Relaxed structures from a DFT study of the reaction GeH3* → GeH2* + H* (decomposition of an adsorbed fragment; the group's H moves to a surface Si atom that is bonded to its site, and its Ge atom bonds to a surface Si atom that is bonded to its site) at neighbouring atoms of two dimers in one row (Si-GeH3 and Si-H) on otherwise clean Si(001)-2×1

They can include metastable forms and reference structures, such as a clean host or a free molecule. Learned potentials proposed many of the starting structures, and made any amorphous part.

A slab (GeH36Si112), relaxed in r2SCAN+rVV10 with the first 64 atoms held:
149
Lattice="15.3748 0 0 0 15.3748 0 0 0 25" pbc="T T F"
H 1.922 0.789 6
H 5.766 0.789 6
H 9.609 0.789 6
H 13.453 0.789 6
H 1.922 3.055 6
H 5.766 3.055 6
H 9.609 3.055 6
H 13.453 3.055 6
H 1.922 4.633 6
H 5.766 4.633 6
H 9.609 4.633 6
H 13.453 4.633 6
H 1.922 6.899 6
H 5.766 6.899 6
H 9.609 6.899 6
H 13.453 6.899 6
H 1.922 8.476 6
H 5.766 8.476 6
H 9.609 8.476 6
H 13.453 8.476 6
H 1.922 10.742 6
H 5.766 10.742 6
H 9.609 10.742 6
H 13.453 10.742 6
H 1.922 12.32 6
H 5.766 12.32 6
H 9.609 12.32 6
H 13.453 12.32 6
H 1.922 14.586 6
H 5.766 14.586 6
H 9.609 14.586 6
H 13.453 14.586 6
Si 1.922 1.922 6.968
Si 5.766 1.922 6.968
Si 9.609 1.922 6.968
Si 13.453 1.922 6.968
Si 1.922 5.766 6.968
Si 5.766 5.766 6.968
Si 9.609 5.766 6.968
Si 13.453 5.766 6.968
Si 1.922 9.609 6.968
Si 5.766 9.609 6.968
Si 9.609 9.609 6.968
Si 13.453 9.609 6.968
Si 1.922 13.453 6.968
Si 5.766 13.453 6.968
Si 9.609 13.453 6.968
Si 13.453 13.453 6.968
Si 0 1.922 8.327
Si 3.844 1.922 8.327
Si 7.687 1.922 8.327
Si 11.531 1.922 8.327
Si 0 5.766 8.327
Si 3.844 5.766 8.327
Si 7.687 5.766 8.327
Si 11.531 5.766 8.327
Si 0 9.609 8.327
Si 3.844 9.609 8.327
Si 7.687 9.609 8.327
Si 11.531 9.609 8.327
Si 0 13.453 8.327
Si 3.844 13.453 8.327
Si 7.687 13.453 8.327
Si 11.531 13.453 8.327
Si 3.866 0 9.687
Si 7.632 -0.001 9.688
Si 11.546 0.001 9.686
Si 15.316 0.002 9.679
Si 3.902 3.841 9.677
Si 7.67 3.841 9.682
Si 11.59 3.843 9.684
Si 15.354 3.843 9.686
Si 3.866 7.687 9.687
Si 7.643 7.689 9.692
Si 11.549 7.687 9.689
Si 15.312 7.686 9.682
Si 3.902 11.533 9.677
Si 7.661 11.533 9.677
Si 11.586 11.531 9.68
Si 15.357 11.532 9.684
Si 1.894 0.001 10.94
Si 1.95 3.844 10.94
Si 9.633 3.843 10.945
Si 1.893 7.687 10.939
Si 1.951 11.533 10.94
Si 9.625 11.526 10.929
Si 9.595 7.696 10.969
Si 9.585 15.369 10.957
Si 13.43 0.008 11.133
Si 5.788 3.833 11.128
Si 13.477 3.845 11.144
Si 5.749 7.689 11.141
Si 13.429 7.682 11.143
Si 5.784 11.539 11.131
Si 13.476 11.532 11.133
Si 5.743 15.371 11.147
Si 1.924 1.923 12.267
Si 9.612 1.923 12.281
Si 1.919 5.766 12.267
Si 9.639 5.758 12.272
Si 1.923 9.61 12.266
Si 9.611 9.629 12.274
Si 9.578 13.436 12.258
Si 1.927 13.455 12.268
Si 5.748 5.751 12.53
Si 5.758 9.62 12.538
Si 13.462 9.614 12.54
Si 13.467 13.461 12.53
Si 5.766 1.922 12.553
Si 13.452 1.922 12.554
Si 13.445 5.759 12.56
Si 5.776 13.451 12.556
Si 0.109 1.816 13.803
Si 7.791 1.805 13.818
Si 3.738 2.029 13.804
Si 11.43 2.036 13.823
Si 3.734 5.655 13.802
Si 11.41 5.667 13.806
Si 7.782 5.762 13.763
Si 0.103 5.873 13.803
Si 0.109 9.499 13.801
Si 7.796 9.647 13.765
Si 11.425 9.648 13.769
Si 3.738 9.721 13.799
Si 3.744 13.346 13.802
Si 11.425 13.424 13.751
Si 7.813 13.506 13.8
Si 0.11 13.562 13.801
Si 2.858 -0.002 14.538
Si 10.489 0.033 14.537
Si 0.993 3.846 14.537
Si 2.858 7.689 14.532
Si 0.992 11.529 14.533
Si 8.732 3.795 14.561
Si 8.427 7.698 14.9
Si 10.845 7.674 14.885
Si 10.782 11.543 15.015
Si 8.377 11.56 15.005
Si 8.278 15.347 15.243
Si 0.633 0.002 15.259
Si 3.216 3.843 15.265
Si 10.947 3.85 15.277
Si 0.633 7.686 15.262
Si 3.215 11.533 15.261
H 7.853 11.541 16.402
H 11.345 11.569 16.396
Ge 9.65 7.719 16.939
H 9.627 9.023 17.728
H 9.626 6.484 17.829

A slab (GeH36Si112), relaxed in r2SCAN+rVV10 with the first 64 atoms held:
149
Lattice="15.3748 0 0 0 15.3748 0 0 0 25" pbc="T T F"
H 1.922 0.789 6
H 5.766 0.789 6
H 9.609 0.789 6
H 13.453 0.789 6
H 1.922 3.055 6
H 5.766 3.055 6
H 9.609 3.055 6
H 13.453 3.055 6
H 1.922 4.633 6
H 5.766 4.633 6
H 9.609 4.633 6
H 13.453 4.633 6
H 1.922 6.899 6
H 5.766 6.899 6
H 9.609 6.899 6
H 13.453 6.899 6
H 1.922 8.476 6
H 5.766 8.476 6
H 9.609 8.476 6
H 13.453 8.476 6
H 1.922 10.742 6
H 5.766 10.742 6
H 9.609 10.742 6
H 13.453 10.742 6
H 1.922 12.32 6
H 5.766 12.32 6
H 9.609 12.32 6
H 13.453 12.32 6
H 1.922 14.586 6
H 5.766 14.586 6
H 9.609 14.586 6
H 13.453 14.586 6
Si 1.922 1.922 6.968
Si 5.766 1.922 6.968
Si 9.609 1.922 6.968
Si 13.453 1.922 6.968
Si 1.922 5.766 6.968
Si 5.766 5.766 6.968
Si 9.609 5.766 6.968
Si 13.453 5.766 6.968
Si 1.922 9.609 6.968
Si 5.766 9.609 6.968
Si 9.609 9.609 6.968
Si 13.453 9.609 6.968
Si 1.922 13.453 6.968
Si 5.766 13.453 6.968
Si 9.609 13.453 6.968
Si 13.453 13.453 6.968
Si 0 1.922 8.327
Si 3.844 1.922 8.327
Si 7.687 1.922 8.327
Si 11.531 1.922 8.327
Si 0 5.766 8.327
Si 3.844 5.766 8.327
Si 7.687 5.766 8.327
Si 11.531 5.766 8.327
Si 0 9.609 8.327
Si 3.844 9.609 8.327
Si 7.687 9.609 8.327
Si 11.531 9.609 8.327
Si 0 13.453 8.327
Si 3.844 13.453 8.327
Si 7.687 13.453 8.327
Si 11.531 13.453 8.327
Si 3.87 0.004 9.697
Si 7.634 0.003 9.702
Si 11.523 0.007 9.707
Si 15.307 0.002 9.682
Si 3.902 3.834 9.668
Si 7.683 3.845 9.691
Si 11.612 3.833 9.671
Si 15.367 3.84 9.684
Si 3.861 7.693 9.673
Si 7.635 7.69 9.678
Si 11.574 7.701 9.664
Si 15.326 7.687 9.673
Si 3.899 11.53 9.682
Si 7.652 11.525 9.685
Si 11.563 11.522 9.697
Si 15.349 11.531 9.684
Si 1.888 0.002 10.939
Si 1.96 3.838 10.94
Si 9.672 3.809 10.935
Si 1.9 7.685 10.938
Si 9.616 7.72 10.908
Si 1.942 11.534 10.94
Si 9.566 0.027 11.013
Si 9.6 11.517 10.972
Si 13.417 0.009 11.14
Si 5.778 3.815 11.115
Si 13.493 3.829 11.134
Si 5.735 7.701 11.119
Si 13.443 7.683 11.121
Si 5.779 11.535 11.147
Si 13.465 11.535 11.136
Si 5.749 0.014 11.169
Si 9.71 5.786 12.153
Si 1.916 1.919 12.273
Si 1.943 5.763 12.264
Si 1.909 9.608 12.259
Si 9.535 9.577 12.311
Si 9.561 13.441 12.286
Si 1.913 13.455 12.267
Si 9.559 1.957 12.369
Si 5.733 5.753 12.46
Si 13.493 5.761 12.519
Si 13.466 9.601 12.525
Si 13.447 13.458 12.541
Si 5.785 1.941 12.597
Si 13.434 1.922 12.566
Si 5.743 9.605 12.553
Si 5.763 13.455 12.56
Si 7.842 5.733 13.478
Si 0.096 1.811 13.808
Si 3.734 2.031 13.806
Si 11.415 2.056 13.847
Si 11.488 5.594 13.772
Si 3.76 5.653 13.802
Si 0.128 5.863 13.789
Si 0.104 9.493 13.803
Si 11.425 9.636 13.755
Si 3.717 9.72 13.796
Si 3.728 13.35 13.8
Si 11.406 13.417 13.772
Si 7.786 13.504 13.818
Si 0.096 13.562 13.803
Si 7.779 1.974 13.94
Si 7.732 9.557 13.87
Si 2.849 0.004 14.543
Si 0.998 3.833 14.538
Si 10.629 7.587 14.499
Si 2.86 7.68 14.529
Si 0.979 11.531 14.532
Si 10.492 0.05 14.555
Si 8.481 4.041 14.976
Si 8.305 7.493 14.965
Si 8.334 11.535 15.019
Si 10.738 11.518 15.016
Si 8.283 0.01 15.193
Si 3.221 3.844 15.264
Si 10.898 3.879 15.285
Si 0.634 7.674 15.257
Si 3.2 11.534 15.256
Si 0.621 15.373 15.265
H 7.851 11.543 16.431
H 11.316 11.491 16.39
Ge 7.688 5.728 16.592
H 6.149 5.79 16.616
H 8.193 5.829 18.039

A slab (GeH36Si112), relaxed in r2SCAN+rVV10 with the first 64 atoms held:
149
Lattice="15.3748 0 0 0 15.3748 0 0 0 25" pbc="T T F"
H 1.922 0.789 6
H 5.766 0.789 6
H 9.609 0.789 6
H 13.453 0.789 6
H 1.922 3.055 6
H 5.766 3.055 6
H 9.609 3.055 6
H 13.453 3.055 6
H 1.922 4.633 6
H 5.766 4.633 6
H 9.609 4.633 6
H 13.453 4.633 6
H 1.922 6.899 6
H 5.766 6.899 6
H 9.609 6.899 6
H 13.453 6.899 6
H 1.922 8.476 6
H 5.766 8.476 6
H 9.609 8.476 6
H 13.453 8.476 6
H 1.922 10.742 6
H 5.766 10.742 6
H 9.609 10.742 6
H 13.453 10.742 6
H 1.922 12.32 6
H 5.766 12.32 6
H 9.609 12.32 6
H 13.453 12.32 6
H 1.922 14.586 6
H 5.766 14.586 6
H 9.609 14.586 6
H 13.453 14.586 6
Si 1.922 1.922 6.968
Si 5.766 1.922 6.968
Si 9.609 1.922 6.968
Si 13.453 1.922 6.968
Si 1.922 5.766 6.968
Si 5.766 5.766 6.968
Si 9.609 5.766 6.968
Si 13.453 5.766 6.968
Si 1.922 9.609 6.968
Si 5.766 9.609 6.968
Si 9.609 9.609 6.968
Si 13.453 9.609 6.968
Si 1.922 13.453 6.968
Si 5.766 13.453 6.968
Si 9.609 13.453 6.968
Si 13.453 13.453 6.968
Si 0 1.922 8.327
Si 3.844 1.922 8.327
Si 7.687 1.922 8.327
Si 11.531 1.922 8.327
Si 0 5.766 8.327
Si 3.844 5.766 8.327
Si 7.687 5.766 8.327
Si 11.531 5.766 8.327
Si 0 9.609 8.327
Si 3.844 9.609 8.327
Si 7.687 9.609 8.327
Si 11.531 9.609 8.327
Si 0 13.453 8.327
Si 3.844 13.453 8.327
Si 7.687 13.453 8.327
Si 11.531 13.453 8.327
Si 3.871 0 9.684
Si 7.641 0 9.688
Si 11.541 0 9.69
Si 15.322 0 9.674
Si 3.903 3.841 9.676
Si 7.668 3.84 9.685
Si 11.582 3.842 9.685
Si 15.358 3.842 9.683
Si 3.866 7.687 9.683
Si 7.642 7.687 9.693
Si 11.543 7.687 9.691
Si 15.319 7.688 9.675
Si 3.903 11.533 9.676
Si 7.668 11.535 9.685
Si 11.581 11.532 9.684
Si 15.358 11.532 9.684
Si 1.899 0 10.935
Si 1.952 3.843 10.939
Si 1.895 7.688 10.936
Si 1.952 11.532 10.939
Si 9.589 -0.001 10.98
Si 9.63 3.832 10.955
Si 9.595 7.687 10.984
Si 9.63 11.543 10.955
Si 5.746 0 11.142
Si 13.435 0 11.121
Si 5.783 3.832 11.132
Si 13.476 3.842 11.131
Si 5.744 7.688 11.136
Si 13.435 7.688 11.126
Si 5.783 11.543 11.132
Si 13.475 11.533 11.131
Si 1.926 1.92 12.264
Si 9.572 1.928 12.307
Si 9.594 5.74 12.28
Si 1.92 5.767 12.263
Si 1.92 9.609 12.264
Si 9.595 9.635 12.28
Si 9.572 13.447 12.307
Si 1.926 13.456 12.264
Si 13.48 1.914 12.529
Si 5.748 5.756 12.527
Si 13.47 5.764 12.53
Si 5.749 9.619 12.528
Si 13.468 9.611 12.531
Si 13.478 13.46 12.529
Si 5.771 1.917 12.554
Si 5.771 13.457 12.554
Si 0.116 1.807 13.802
Si 7.786 1.84 13.817
Si 3.741 2.026 13.798
Si 11.462 1.951 13.782
Si 3.735 5.657 13.796
Si 7.773 5.724 13.766
Si 11.438 5.738 13.758
Si 0.108 5.875 13.799
Si 0.107 9.497 13.8
Si 11.437 9.641 13.759
Si 3.735 9.719 13.796
Si 7.774 9.65 13.765
Si 3.741 13.349 13.799
Si 11.46 13.42 13.783
Si 7.787 13.533 13.817
Si 0.115 13.565 13.802
Si 2.853 0 14.537
Si 0.988 3.843 14.531
Si 2.854 7.688 14.53
Si 0.986 11.53 14.531
Si 10.478 -0.001 14.569
Si 10.736 3.837 14.905
Si 8.383 7.687 14.878
Si 10.814 7.688 14.882
Si 10.741 11.537 14.918
Si 8.348 3.806 14.991
Si 8.351 11.568 14.992
Si 8.247 -0.001 15.241
Si 0.628 -0.001 15.272
Si 3.21 3.842 15.252
Si 0.629 7.686 15.263
Si 3.209 11.533 15.252
H 7.861 3.84 16.4
H 7.858 11.533 16.399
Ge 9.589 7.688 16.92
H 9.609 6.414 17.756
H 9.607 8.962 17.754

A slab (GeH36Si112), relaxed in r2SCAN+rVV10 with the first 64 atoms held:
149
Lattice="15.3748 0 0 0 15.3748 0 0 0 25" pbc="T T F"
H 1.922 0.789 6
H 5.766 0.789 6
H 9.609 0.789 6
H 13.453 0.789 6
H 1.922 3.055 6
H 5.766 3.055 6
H 9.609 3.055 6
H 13.453 3.055 6
H 1.922 4.633 6
H 5.766 4.633 6
H 9.609 4.633 6
H 13.453 4.633 6
H 1.922 6.899 6
H 5.766 6.899 6
H 9.609 6.899 6
H 13.453 6.899 6
H 1.922 8.476 6
H 5.766 8.476 6
H 9.609 8.476 6
H 13.453 8.476 6
H 1.922 10.742 6
H 5.766 10.742 6
H 9.609 10.742 6
H 13.453 10.742 6
H 1.922 12.32 6
H 5.766 12.32 6
H 9.609 12.32 6
H 13.453 12.32 6
H 1.922 14.586 6
H 5.766 14.586 6
H 9.609 14.586 6
H 13.453 14.586 6
Si 1.922 1.922 6.968
Si 5.766 1.922 6.968
Si 9.609 1.922 6.968
Si 13.453 1.922 6.968
Si 1.922 5.766 6.968
Si 5.766 5.766 6.968
Si 9.609 5.766 6.968
Si 13.453 5.766 6.968
Si 1.922 9.609 6.968
Si 5.766 9.609 6.968
Si 9.609 9.609 6.968
Si 13.453 9.609 6.968
Si 1.922 13.453 6.968
Si 5.766 13.453 6.968
Si 9.609 13.453 6.968
Si 13.453 13.453 6.968
Si 0 1.922 8.327
Si 3.844 1.922 8.327
Si 7.687 1.922 8.327
Si 11.531 1.922 8.327
Si 0 5.766 8.327
Si 3.844 5.766 8.327
Si 7.687 5.766 8.327
Si 11.531 5.766 8.327
Si 0 9.609 8.327
Si 3.844 9.609 8.327
Si 7.687 9.609 8.327
Si 11.531 9.609 8.327
Si 0 13.453 8.327
Si 3.844 13.453 8.327
Si 7.687 13.453 8.327
Si 11.531 13.453 8.327
Si 3.869 0 9.686
Si 7.637 0 9.691
Si 11.542 0 9.689
Si 15.319 0 9.675
Si 3.903 3.841 9.677
Si 7.665 3.842 9.68
Si 11.584 3.844 9.682
Si 15.356 3.843 9.685
Si 3.869 7.687 9.686
Si 7.647 7.688 9.696
Si 11.544 7.687 9.692
Si 15.317 7.687 9.678
Si 3.902 11.533 9.677
Si 7.665 11.533 9.68
Si 11.584 11.531 9.682
Si 15.356 11.532 9.685
Si 1.897 0 10.936
Si 1.951 3.843 10.939
Si 9.628 3.845 10.94
Si 1.896 7.688 10.936
Si 1.951 11.532 10.939
Si 9.627 11.53 10.94
Si 9.589 0 10.975
Si 9.599 7.687 10.988
Si 5.745 0 11.146
Si 13.433 0 11.123
Si 5.784 3.834 11.131
Si 13.474 3.844 11.135
Si 5.749 7.687 11.141
Si 13.433 7.687 11.132
Si 5.783 11.541 11.131
Si 13.474 11.531 11.134
Si 1.924 1.92 12.265
Si 9.575 1.939 12.278
Si 9.604 5.742 12.284
Si 1.922 5.767 12.264
Si 1.921 9.609 12.264
Si 9.604 9.632 12.283
Si 9.575 13.437 12.279
Si 1.924 13.455 12.264
Si 13.469 1.915 12.533
Si 5.755 5.754 12.533
Si 13.463 5.764 12.54
Si 5.755 9.62 12.533
Si 13.463 9.611 12.54
Si 13.469 13.46 12.532
Si 5.772 1.921 12.554
Si 5.772 13.454 12.554
Si 0.111 1.809 13.801
Si 7.8 1.867 13.81
Si 3.74 2.028 13.798
Si 11.439 1.962 13.772
Si 3.737 5.657 13.796
Si 7.783 5.724 13.77
Si 11.431 5.733 13.774
Si 0.109 5.875 13.799
Si 0.108 9.497 13.8
Si 11.431 9.642 13.773
Si 3.737 9.72 13.797
Si 7.783 9.651 13.769
Si 3.74 13.349 13.797
Si 11.438 13.413 13.772
Si 7.799 13.508 13.81
Si 0.11 13.562 13.8
Si 2.853 0.001 14.535
Si 10.458 0 14.539
Si 0.989 3.843 14.531
Si 2.858 7.688 14.53
Si 0.988 11.529 14.532
Si 8.388 7.687 14.886
Si 10.811 7.688 14.893
Si 8.361 3.814 15.01
Si 10.758 3.842 14.976
Si 10.758 11.533 14.976
Si 8.361 11.561 15.009
Si 8.251 0 15.211
Si 3.211 3.843 15.253
Si 0.633 7.686 15.261
Si 3.211 11.534 15.254
Si 0.627 15.373 15.265
H 7.846 3.839 16.41
H 7.845 11.535 16.409
Ge 9.592 7.689 16.932
H 9.601 6.419 17.774
H 9.598 8.963 17.769
